Relaxed surfaces of B4BeN4O (R3m)

Miller indices refer to the conventional cell with roughly a = 2.5 Å, c = 31.6 Å. A slab's termination, or an adsorbate's site, needn't be the most stable one. Unless it was free, the lattice is the bulk crystal's, which may come from another functional.

A (11-20) slab (32 B, 8 Be, 32 N and 8 O atoms), relaxed in r2SCAN:
80
Lattice="4.4402 0 0 1.4801 10.6615 0 0 0 22.3924" pbc="T T F"
O 2.984 3.499 6.602
Be 4.316 4.355 6.703
N 4.396 5.892 6.728
N 4.469 10.099 6.736
N 4.385 1.492 6.776
N 3.04 8.005 6.799
B 3.128 2.17 6.914
B 4.254 0.072 6.976
B 3.159 6.578 6.966
B 4.305 8.67 6.958
Be 2.206 4.278 7.844
B 0.748 2.088 7.933
O 0.736 3.6 7.88
N 2.213 5.932 7.949
B 5.187 6.43 7.934
B 3.689 10.656 7.948
N 2.209 1.592 7.961
N 5.209 8.041 7.974
B 2.223 8.551 7.974
N 2.229 10.136 7.985
O 2.952 3.614 9.228
Be 4.445 4.29 9.228
N 4.448 1.608 9.284
B 2.966 2.107 9.282
N 4.45 5.942 9.277
B 2.972 6.439 9.291
N 2.962 8.056 9.295
B 4.439 8.556 9.298
N 4.437 10.155 9.285
B 5.917 10.658 9.299
O 0.737 3.62 10.541
Be 2.225 4.289 10.537
N 2.222 1.609 10.551
B 0.741 2.107 10.552
N 2.225 5.94 10.552
B 5.185 6.438 10.551
N 5.187 8.056 10.554
B 2.225 8.552 10.559
N 2.223 10.154 10.559
B 3.702 10.656 10.554
N 4.442 1.609 11.842
B 2.961 2.107 11.84
N 4.445 5.94 11.841
B 2.965 6.438 11.842
N 2.967 8.056 11.839
B 4.445 8.552 11.833
N 4.443 10.154 11.834
B 1.482 10.656 11.839
O 2.957 3.62 11.852
Be 4.445 4.289 11.856
N 2.227 1.608 13.109
B 0.746 2.107 13.11
N 2.23 5.942 13.116
B 5.192 6.439 13.101
N 5.182 8.056 13.097
B 2.219 8.556 13.094
N 2.217 10.155 13.108
B 3.697 10.658 13.093
O 0.732 3.614 13.164
Be 2.225 4.29 13.164
N 4.429 1.592 14.431
N 4.433 5.932 14.444
N 2.989 8.041 14.418
B 4.443 8.551 14.419
N 4.449 10.136 14.407
B 5.909 10.656 14.444
B 2.968 2.088 14.46
O 2.956 3.6 14.512
Be 4.426 4.278 14.549
B 2.967 6.43 14.459
B 2.034 0.072 15.416
B 0.939 6.578 15.426
B 2.085 8.67 15.435
B 0.908 2.17 15.479
N 2.165 1.492 15.616
N 5.26 8.005 15.593
Be 2.096 4.355 15.69
N 2.176 5.892 15.665
N 2.248 10.099 15.657
O 0.763 3.499 15.79

A (10-11) slab (20 B, 5 Be, 20 N and 5 O atoms), relaxed in r2SCAN with the first 16 atoms held:
50
Lattice="2.5636 0 0 -1.2818 10.6872 0 0 0 23.5762" pbc="T T F"
Be 1.282 4.434 9.924
N 1.282 1.75 10.11
B 1.282 0.143 10.222
N 1.282 8.296 11.14
B 1.282 6.687 11.251
O 1.282 3.861 11.447
B 1.282 2.348 11.552
N 0 10.434 11.733
B 0 8.842 11.843
N 0 6.238 12.024
Be 0 4.588 12.139
N 0 1.903 12.325
B 0 0.296 12.437
N 0 8.449 13.354
B 0 6.841 13.466
O 0 4.015 13.662
B 1.282 6.726 6.343
N 0 5.99 6.398
N 1.282 8.186 6.374
Be 0 4.421 6.528
O 1.282 3.476 6.627
B 0 8.864 6.639
N 0 10.203 7.238
B 1.282 2.292 7.321
N 0 1.724 7.843
B 1.282 10.648 7.85
N 0 8.091 9.064
O 0 3.722 9.31
B 0 6.725 9.295
B 0 2.279 9.37
N 1.282 10.296 9.524
B 1.282 8.717 9.559
N 1.282 6.081 9.782
B 0 2.519 13.746
B 1.282 8.953 14.041
N 1.282 10.582 14.006
N 1.282 6.39 14.226
B 1.282 0.565 14.404
Be 1.282 4.743 14.364
N 1.282 2.032 14.506
N 1.282 8.614 15.64
B 1.282 6.815 15.753
O 1.282 4.038 16.088
B 0 9.175 16.132
B 1.282 2.53 16.172
N 0 6.416 16.411
Be 0 4.885 16.543
N 0 1.974 16.726
N 0 10.511 16.709
B 0 0.566 16.839
